Relaxed structures from a DFT study of ZnI2 adsorbed on Mo(110)

They can include metastable forms and reference structures, such as a clean host or a free molecule. Learned potentials proposed many of the starting structures, and made any amorphous part.

A slab (I2Mo64Zn), relaxed in rev-vdW-DF2 with the first 32 atoms held:
67
Lattice="10.9074 0 0 -3.6358 10.2836 0 0 0 30" pbc="T T F"
Mo 0 0 6
Mo 2.727 0 6
Mo 5.454 0 6
Mo 8.181 0 6
Mo -0.909 2.571 6
Mo 1.818 2.571 6
Mo 4.545 2.571 6
Mo 7.272 2.571 6
Mo -1.818 5.142 6
Mo 0.909 5.142 6
Mo 3.636 5.142 6
Mo 6.363 5.142 6
Mo -2.727 7.713 6
Mo 0 7.713 6
Mo 2.727 7.713 6
Mo 5.454 7.713 6
Mo 0.909 1.285 8.226
Mo 3.636 1.285 8.226
Mo 6.363 1.285 8.226
Mo 9.089 1.285 8.226
Mo 0 3.856 8.226
Mo 2.727 3.856 8.226
Mo 5.454 3.856 8.226
Mo 8.181 3.856 8.226
Mo -0.909 6.427 8.226
Mo 1.818 6.427 8.226
Mo 4.545 6.427 8.226
Mo 7.272 6.427 8.226
Mo -1.818 8.998 8.226
Mo 0.909 8.998 8.226
Mo 3.636 8.998 8.226
Mo 6.363 8.998 8.226
Mo -0.901 2.577 10.449
Mo 1.822 2.552 10.449
Mo 6.366 5.162 10.438
Mo 5.471 7.708 10.444
Mo -0.924 10.277 10.439
Mo 5.44 0.009 10.466
Mo 4.546 2.568 10.485
Mo 7.26 2.578 10.466
Mo 0.916 5.136 10.472
Mo 3.642 5.136 10.485
Mo 9.086 5.145 10.461
Mo -0.003 7.717 10.459
Mo 2.731 7.701 10.459
Mo 8.173 7.719 10.468
Mo -3.628 10.282 10.459
Mo 4.544 10.281 10.462
Mo 0.934 1.272 12.61
Mo 3.591 1.32 12.628
Mo 9.111 1.329 12.592
Mo 5.496 3.83 12.626
Mo -0.005 3.852 12.594
Mo 2.684 3.887 12.645
Mo 8.179 3.879 12.598
Mo -0.908 6.416 12.607
Mo 4.6 6.367 12.638
Mo 7.25 6.435 12.615
Mo 1.726 6.498 12.638
Mo -1.827 8.999 12.604
Mo 0.897 9.004 12.596
Mo 3.613 8.981 12.575
Mo 6.386 8.992 12.646
Mo 6.456 1.216 12.698
Zn 4.73 10.169 14.646
I 5.039 2.151 14.932
I 3.032 5.649 14.937

A slab (I2Mo64Zn), relaxed in rev-vdW-DF2 with the first 32 atoms held:
67
Lattice="10.9074 0 0 -3.6358 10.2836 0 0 0 30" pbc="T T F"
Mo 0 0 6
Mo 2.727 0 6
Mo 5.454 0 6
Mo 8.181 0 6
Mo -0.909 2.571 6
Mo 1.818 2.571 6
Mo 4.545 2.571 6
Mo 7.272 2.571 6
Mo -1.818 5.142 6
Mo 0.909 5.142 6
Mo 3.636 5.142 6
Mo 6.363 5.142 6
Mo -2.727 7.713 6
Mo 0 7.713 6
Mo 2.727 7.713 6
Mo 5.454 7.713 6
Mo 0.909 1.285 8.226
Mo 3.636 1.285 8.226
Mo 6.363 1.285 8.226
Mo 9.089 1.285 8.226
Mo 0 3.856 8.226
Mo 2.727 3.856 8.226
Mo 5.454 3.856 8.226
Mo 8.181 3.856 8.226
Mo -0.909 6.427 8.226
Mo 1.818 6.427 8.226
Mo 4.545 6.427 8.226
Mo 7.272 6.427 8.226
Mo -1.818 8.998 8.226
Mo 0.909 8.998 8.226
Mo 3.636 8.998 8.226
Mo 6.363 8.998 8.226
Mo 5.436 -0.001 10.446
Mo 1.818 2.561 10.447
Mo 4.542 2.552 10.442
Mo -1.821 5.16 10.445
Mo -2.711 7.717 10.444
Mo 8.174 0.006 10.475
Mo 7.268 2.577 10.485
Mo 9.994 2.577 10.475
Mo 0.895 5.139 10.455
Mo 3.652 5.145 10.472
Mo 6.369 5.136 10.474
Mo 0 7.713 10.458
Mo 2.73 7.718 10.46
Mo 5.461 7.709 10.47
Mo -0.907 10.281 10.464
Mo 7.269 10.281 10.459
Mo 9.182 1.218 12.644
Mo 0.925 1.288 12.602
Mo 3.652 1.278 12.625
Mo 6.318 1.328 12.633
Mo 2.74 3.795 12.586
Mo 8.217 3.836 12.637
Mo 0.002 3.879 12.596
Mo 5.415 3.882 12.648
Mo -0.916 6.434 12.616
Mo 7.317 6.401 12.622
Mo 1.763 6.473 12.612
Mo -1.818 9.003 12.593
Mo 0.904 9.006 12.61
Mo 3.638 8.998 12.589
Mo 6.364 9.006 12.598
Mo 4.501 6.492 12.653
Zn 2.716 5.343 14.774
I 7.855 2.064 14.934
I 5.915 5.597 14.963

A slab (I2Mo64Zn), relaxed in rev-vdW-DF2 with the first 32 atoms held:
67
Lattice="10.9074 0 0 -3.6358 10.2836 0 0 0 30" pbc="T T F"
Mo 0 0 6
Mo 2.727 0 6
Mo 5.454 0 6
Mo 8.181 0 6
Mo -0.909 2.571 6
Mo 1.818 2.571 6
Mo 4.545 2.571 6
Mo 7.272 2.571 6
Mo -1.818 5.142 6
Mo 0.909 5.142 6
Mo 3.636 5.142 6
Mo 6.363 5.142 6
Mo -2.727 7.713 6
Mo 0 7.713 6
Mo 2.727 7.713 6
Mo 5.454 7.713 6
Mo 0.909 1.285 8.226
Mo 3.636 1.285 8.226
Mo 6.363 1.285 8.226
Mo 9.089 1.285 8.226
Mo 0 3.856 8.226
Mo 2.727 3.856 8.226
Mo 5.454 3.856 8.226
Mo 8.181 3.856 8.226
Mo -0.909 6.427 8.226
Mo 1.818 6.427 8.226
Mo 4.545 6.427 8.226
Mo 7.272 6.427 8.226
Mo -1.818 8.998 8.226
Mo 0.909 8.998 8.226
Mo 3.636 8.998 8.226
Mo 6.363 8.998 8.226
Mo 1.823 2.554 10.446
Mo 4.528 2.561 10.443
Mo -2.728 7.729 10.444
Mo 5.471 7.716 10.445
Mo 1.808 10.28 10.447
Mo 0 0 10.458
Mo 2.724 0.001 10.464
Mo -0.906 2.576 10.461
Mo 7.269 2.586 10.472
Mo 0.916 5.137 10.474
Mo 3.643 5.14 10.485
Mo 6.355 5.146 10.474
Mo 9.083 5.148 10.47
Mo -0.001 7.709 10.46
Mo 2.734 7.71 10.475
Mo 4.546 10.269 10.455
Mo 9.149 1.247 12.613
Mo 0.916 1.283 12.61
Mo 3.623 1.298 12.624
Mo 6.301 1.277 12.588
Mo 2.781 3.827 12.633
Mo 5.49 3.827 12.649
Mo -0.001 3.857 12.589
Mo -0.902 6.431 12.598
Mo 1.724 6.491 12.644
Mo 4.513 6.453 12.636
Mo 7.23 6.462 12.622
Mo -1.814 8.999 12.593
Mo 0.905 9.013 12.602
Mo 3.655 9.007 12.595
Mo 6.37 8.992 12.616
Mo 8.256 3.837 12.653
Zn 7.766 1.785 14.769
I 2.963 5.522 14.934
I 6.94 4.872 14.965

A slab (I2Mo64Zn), relaxed in rev-vdW-DF2 with the first 32 atoms held:
67
Lattice="10.9074 0 0 -3.6358 10.2836 0 0 0 30" pbc="T T F"
Mo 0 0 6
Mo 2.727 0 6
Mo 5.454 0 6
Mo 8.181 0 6
Mo -0.909 2.571 6
Mo 1.818 2.571 6
Mo 4.545 2.571 6
Mo 7.272 2.571 6
Mo -1.818 5.142 6
Mo 0.909 5.142 6
Mo 3.636 5.142 6
Mo 6.363 5.142 6
Mo -2.727 7.713 6
Mo 0 7.713 6
Mo 2.727 7.713 6
Mo 5.454 7.713 6
Mo 0.909 1.285 8.226
Mo 3.636 1.285 8.226
Mo 6.363 1.285 8.226
Mo 9.089 1.285 8.226
Mo 0 3.856 8.226
Mo 2.727 3.856 8.226
Mo 5.454 3.856 8.226
Mo 8.181 3.856 8.226
Mo -0.909 6.427 8.226
Mo 1.818 6.427 8.226
Mo 4.545 6.427 8.226
Mo 7.272 6.427 8.226
Mo -1.818 8.998 8.226
Mo 0.909 8.998 8.226
Mo 3.636 8.998 8.226
Mo 6.363 8.998 8.226
Mo 0.002 0.017 10.439
Mo 8.2 0.003 10.449
Mo 7.269 2.561 10.449
Mo 0.919 5.128 10.445
Mo 3.618 5.133 10.439
Mo 2.722 0.002 10.459
Mo -0.905 2.564 10.459
Mo 1.81 2.576 10.468
Mo 4.54 2.573 10.461
Mo -1.816 5.144 10.462
Mo 6.352 5.15 10.465
Mo 0.012 7.713 10.459
Mo 2.735 7.709 10.486
Mo 5.457 7.713 10.485
Mo 8.168 7.723 10.466
Mo 1.825 10.28 10.472
Mo 0.905 1.294 12.604
Mo 3.647 1.29 12.606
Mo 6.365 1.292 12.594
Mo 9.111 1.267 12.61
Mo 0.013 3.837 12.646
Mo 8.146 3.821 12.591
Mo 2.713 3.874 12.615
Mo 5.432 3.851 12.598
Mo 1.894 6.396 12.638
Mo 4.584 6.396 12.626
Mo -0.901 6.455 12.574
Mo -1.828 9.009 12.597
Mo 3.594 9.029 12.645
Mo 6.316 9.028 12.627
Mo 0.812 9.062 12.637
Mo 7.368 6.363 12.699
Zn -1.647 5.005 14.645
I 6.014 7.388 14.932
I 2.047 8.114 14.937

A slab (I2Mo64Zn), relaxed in rev-vdW-DF2 with the first 32 atoms held:
67
Lattice="10.9074 0 0 -3.6358 10.2836 0 0 0 30" pbc="T T F"
Mo 0 0 6
Mo 2.727 0 6
Mo 5.454 0 6
Mo 8.181 0 6
Mo -0.909 2.571 6
Mo 1.818 2.571 6
Mo 4.545 2.571 6
Mo 7.272 2.571 6
Mo -1.818 5.142 6
Mo 0.909 5.142 6
Mo 3.636 5.142 6
Mo 6.363 5.142 6
Mo -2.727 7.713 6
Mo 0 7.713 6
Mo 2.727 7.713 6
Mo 5.454 7.713 6
Mo 0.909 1.285 8.226
Mo 3.636 1.285 8.226
Mo 6.363 1.285 8.226
Mo 9.089 1.285 8.226
Mo 0 3.856 8.226
Mo 2.727 3.856 8.226
Mo 5.454 3.856 8.226
Mo 8.181 3.856 8.226
Mo -0.909 6.427 8.226
Mo 1.818 6.427 8.226
Mo 4.545 6.427 8.226
Mo 7.272 6.427 8.226
Mo -1.818 8.998 8.226
Mo 0.909 8.998 8.226
Mo 3.636 8.998 8.226
Mo 6.363 8.998 8.226
Mo 9.09 5.134 10.45
Mo -2.722 7.709 10.446
Mo 0.008 7.715 10.45
Mo 5.472 7.725 10.438
Mo 7.267 10.262 10.438
Mo 2.721 0.002 10.456
Mo 5.446 0.003 10.457
Mo 8.173 0.005 10.473
Mo -0.905 2.569 10.476
Mo 1.812 2.567 10.466
Mo 4.54 2.574 10.475
Mo 7.266 2.577 10.458
Mo 0.927 5.129 10.511
Mo 3.638 5.148 10.466
Mo 6.358 5.146 10.457
Mo 2.73 7.709 10.476
Mo 0.923 1.226 12.598
Mo 3.688 1.252 12.614
Mo 6.357 1.29 12.632
Mo 9.064 1.281 12.587
Mo 5.502 3.818 12.615
Mo 8.173 3.854 12.606
Mo 4.606 6.434 12.598
Mo 7.264 6.425 12.605
Mo -0.97 6.47 12.596
Mo -1.818 9.006 12.605
Mo 0.908 9.006 12.606
Mo 3.631 9.024 12.587
Mo 6.368 8.994 12.579
Mo 2.776 3.82 12.689
Mo -0.07 3.852 12.662
Mo 1.799 6.494 12.662
Zn 0.06 5.744 14.822
I 1.195 2.642 14.962
I 3.361 5.701 14.961
